Relaxed surfaces of ScHMoC3V2 (C2/m)

Miller indices refer to the conventional cell with roughly a = 10.0 Å, b = 4.2 Å, c = 8.8 Å, beta = 116.6°. A slab's termination, or an adsorbate's site, needn't be the most stable one. Unless it was free, the lattice is the bulk crystal's, which may come from another functional.

A (100) slab (18 C, 6 H, 6 Mo, 6 Sc and 12 V atoms), relaxed in r2SCAN:
48
Lattice="4.1485 0 0 0 8.8922 0 0 0 26.3969" pbc="T T F"
H 2.074 1.706 7.391
Sc 0 1.215 7.563
C 2.074 5.488 7.64
C 0 7.73 7.56
C 0 3.423 7.737
V 0 5.446 7.811
Mo 2.074 7.482 7.833
V 2.074 3.532 7.953
H 0 5.471 9.623
Mo 0 8.063 9.711
C 2.074 7.831 9.824
C 0 1.172 9.88
V 0 3.1 9.894
C 2.074 3.248 9.911
Sc 2.074 5.537 9.948
V 2.074 1.138 10.131
H 0 8.063 11.776
V 2.074 3.269 11.865
Sc 2.074 7.789 12.032
C 2.074 1.164 12.106
C 0 3.237 12.058
C 2.074 5.491 12.118
V 0 1.277 12.165
Mo 0 5.234 12.269
Mo 2.074 5.779 14.128
V 2.074 0.844 14.231
C 0 0.957 14.291
C 0 5.522 14.278
C 2.074 7.777 14.339
Sc 0 3.225 14.365
V 0 7.745 14.532
H 2.074 2.95 14.621
V 0 0.983 16.266
Sc 0 5.476 16.448
C 2.074 0.949 16.517
C 0 7.765 16.486
V 2.074 7.913 16.502
C 0 3.182 16.573
Mo 2.074 2.95 16.686
H 2.074 5.542 16.774
V 0 7.481 18.443
Mo 0 3.531 18.564
V 2.074 5.567 18.586
C 2.074 7.59 18.66
Sc 2.074 0.906 18.833
C 2.074 3.283 18.837
C 0 5.526 18.756
H 0 0.415 19.006

A (100) slab (18 C, 6 H, 6 Mo, 6 Sc and 12 V atoms), relaxed in r2SCAN:
48
Lattice="4.1485 0 0 0 8.8922 0 0 0 26.1811" pbc="T T F"
H 0 4.932 7.192
C 2.074 7.882 7.391
Sc 2.074 5.498 7.46
C 2.074 3.218 7.64
Mo 0 8.114 7.647
C 0 1.175 7.719
V 0 3.122 7.816
V 2.074 1.172 7.92
H 0 7.535 9.37
V 2.074 3.36 9.651
C 2.074 5.498 9.69
Sc 2.074 7.799 9.705
C 0 3.291 9.805
C 2.074 1.19 9.872
V 0 1.339 9.949
Mo 0 5.355 9.902
Mo 2.074 5.81 11.817
V 2.074 0.862 11.939
C 0 5.574 11.938
C 0 0.99 11.996
C 2.074 7.806 12.009
Sc 0 3.282 12.051
V 0 7.759 12.225
H 2.074 3.009 12.339
H 2.074 5.747 13.842
V 0 0.997 13.956
Sc 0 5.474 14.13
C 2.074 0.95 14.172
C 0 3.182 14.244
C 0 7.766 14.185
V 2.074 7.895 14.242
Mo 2.074 2.946 14.364
V 0 7.417 16.232
Mo 0 3.401 16.279
C 2.074 7.566 16.309
C 0 5.465 16.376
Sc 2.074 0.957 16.477
C 2.074 3.258 16.491
V 2.074 5.396 16.531
H 0 1.221 16.811
V 2.074 7.584 18.261
V 0 5.634 18.365
Mo 0 0.642 18.534
C 2.074 5.538 18.541
C 0 7.581 18.463
Sc 2.074 3.258 18.721
C 2.074 0.874 18.79
H 0 3.824 18.989

A (20-1) slab (18 C, 6 H, 6 Mo, 6 Sc and 12 V atoms), relaxed in r2SCAN with the first 22 atoms held:
48
Lattice="4.1485 0 0 2.0743 7.9605 0 0 0 30.1486" pbc="T T F"
C 4.149 4.558 11.658
Sc 2.074 7.518 12.363
H 2.074 2.781 12.575
H 4.149 7.375 12.661
Sc 4.149 2.637 12.872
V 4.149 5.467 13.596
C 2.074 5.598 13.578
C 4.149 0.736 14.191
Mo 2.074 0.605 14.434
C 4.149 3.907 14.775
V 2.074 4 14.952
V 2.074 6.704 15.197
C 4.149 6.798 15.373
Mo 4.149 2.139 15.714
C 2.074 2.008 15.957
C 2.074 5.107 16.571
V 4.149 5.238 16.553
Sc 2.074 0.107 17.276
H 4.149 3.33 17.488
H 2.074 7.924 17.574
Sc 2.074 3.186 17.785
C 4.149 6.147 18.491
H 2.074 6.209 7.374
Sc 4.149 6.706 7.511
C 4.149 4.994 8.74
V 2.074 5.044 8.932
C 2.074 0.186 9.102
Mo 4.149 0.026 9.477
C 2.074 3.356 9.833
V 4.149 3.479 10.049
V 4.149 6.181 10.408
C 2.074 6.26 10.514
Mo 2.074 1.579 10.649
C 4.149 1.436 10.953
V 2.074 4.685 11.728
V 2.074 6.02 18.421
C 2.074 1.308 19.195
Mo 4.149 1.165 19.5
C 2.074 4.444 19.634
V 4.149 4.524 19.74
V 4.149 7.226 20.1
C 2.074 7.349 20.316
Mo 2.074 2.718 20.671
C 4.149 2.559 21.047
V 2.074 5.66 21.216
C 4.149 5.71 21.409
Sc 4.149 3.999 22.638
H 2.074 4.496 22.775

A (10-2) slab (30 C, 10 H, 10 Mo, 10 Sc and 20 V atoms), relaxed in r2SCAN:
80
Lattice="4.1485 0 0 0 17.5938 0 0 0 24.4361" pbc="T T F"
H 0 4.945 7.176
Sc 2.074 5.456 7.637
C 2.074 3.205 7.656
C 2.074 7.836 7.687
C 0 10.017 7.734
H 2.074 16.728 7.742
C 0 1.043 7.777
Mo 0 3.109 7.844
C 0 14.201 7.806
Sc 0 16.427 7.772
V 0 8.097 7.92
V 2.074 10.074 7.901
C 2.074 12.103 7.907
Mo 2.074 1.18 8.04
V 2.074 14.023 8.021
V 0 12.078 8.092
H 0 3.593 9.617
Mo 2.074 7.59 9.743
H 2.074 9.922 9.709
C 0 7.729 9.932
V 0 14.383 9.881
V 0 0.825 10.018
C 2.074 1.01 10.042
Sc 2.074 3.316 9.996
C 2.074 5.525 9.958
Sc 0 9.93 10.034
C 0 12.204 10.01
C 2.074 14.322 9.978
V 2.074 12.345 10.071
C 0 16.473 10.076
Mo 0 5.635 10.167
V 2.074 16.445 10.279
H 0 14.172 11.934
V 2.074 1.205 11.978
Mo 0 12.019 12.012
C 0 1.165 12.132
V 2.074 5.275 12.176
C 0 5.464 12.211
Sc 0 7.748 12.203
C 2.074 12.138 12.159
Sc 2.074 14.33 12.233
C 2.074 16.615 12.225
C 2.074 3.319 12.304
C 0 9.94 12.277
V 0 16.803 12.26
Mo 2.074 10.06 12.424
V 0 3.28 12.458
H 2.074 7.906 12.502
V 0 5.633 14.157
Mo 2.074 16.443 14.269
Sc 0 1.169 14.44
C 0 3.475 14.395
V 2.074 3.659 14.418
C 2.074 5.606 14.36
V 0 9.734 14.365
C 2.074 9.875 14.426
Sc 2.074 12.148 14.402
C 0 7.756 14.458
C 2.074 14.349 14.504
C 0 16.553 14.478
V 2.074 7.696 14.555
H 0 12.157 14.727
Mo 0 14.489 14.693
H 2.074 0.891 14.819
V 2.074 10 16.344
Mo 0 3.305 16.396
V 0 8.055 16.415
C 0 9.976 16.529
V 0 12.005 16.535
V 2.074 13.982 16.516
Mo 2.074 1.375 16.592
C 2.074 7.877 16.63
C 2.074 3.441 16.659
H 0 5.351 16.694
Sc 2.074 5.651 16.664
C 2.074 12.061 16.702
C 0 14.243 16.749
C 0 1.279 16.78
Sc 0 16.622 16.799
H 2.074 17.133 17.26

A (010) slab (30 C, 10 H, 10 Mo, 10 Sc and 20 V atoms), relaxed in r2SCAN with the first 16 atoms held:
80
Lattice="8.8922 0 0 4.378 8.7966 0 0 0 23.197" pbc="T T F"
V 5.505 0.849 11.599
Sc 1.143 1.063 11.599
C 3.415 1.112 11.599
C 7.721 1.112 11.599
V 3.101 3.229 11.599
Mo 8.049 3.156 11.599
C 10.042 3.351 11.599
H 5.208 3.504 11.599
H 8.062 5.292 11.599
C 3.229 5.446 11.599
Mo 5.221 5.641 11.599
V 10.169 5.567 11.599
C 5.549 7.685 11.599
C 9.856 7.685 11.599
Sc 12.128 7.734 11.599
V 7.765 7.948 11.599
Sc 1.106 1.078 7.325
C 7.62 1.204 7.262
C 5.65 7.592 7.262
Sc 12.164 7.718 7.325
C 3.43 1.142 7.397
C 9.972 3.423 7.391
H 5.716 3.509 7.405
H 7.555 5.287 7.405
C 3.299 5.374 7.391
C 9.84 7.654 7.397
V 5.552 0.817 7.583
V 3.038 3.236 7.611
Mo 7.93 3.215 7.566
Mo 5.34 5.582 7.566
V 10.232 5.56 7.611
V 7.718 7.98 7.583
H 0.96 0.865 9.486
C 5.535 1.007 9.538
V 3.552 1.146 9.536
Mo 7.618 1.158 9.501
C 3.217 3.261 9.538
C 7.829 3.28 9.544
V 9.981 3.53 9.522
V 3.289 5.266 9.522
C 5.442 5.517 9.544
C 10.054 5.536 9.538
Mo 5.652 7.638 9.501
V 9.718 7.651 9.536
C 7.736 7.789 9.538
H 12.311 7.931 9.486
Sc 5.525 3.293 9.581
Sc 7.745 5.503 9.581
Sc 5.525 3.293 13.616
Sc 7.745 5.503 13.616
H 0.96 0.865 13.711
C 5.535 1.007 13.659
V 3.552 1.146 13.661
Mo 7.618 1.158 13.696
C 3.217 3.261 13.659
C 7.829 3.28 13.653
V 9.981 3.53 13.675
V 3.289 5.266 13.675
C 5.442 5.517 13.653
C 10.054 5.536 13.659
Mo 5.652 7.638 13.696
V 9.718 7.651 13.661
C 7.736 7.789 13.659
H 12.311 7.931 13.711
V 5.552 0.817 15.614
V 3.038 3.236 15.586
Mo 7.93 3.215 15.631
Mo 5.34 5.582 15.631
V 10.232 5.56 15.586
V 7.718 7.98 15.614
C 3.43 1.142 15.8
C 9.972 3.423 15.806
H 5.716 3.509 15.792
H 7.555 5.287 15.792
C 3.299 5.374 15.806
C 9.84 7.654 15.8
Sc 1.106 1.078 15.872
C 7.62 1.204 15.935
C 5.65 7.592 15.935
Sc 12.164 7.718 15.872
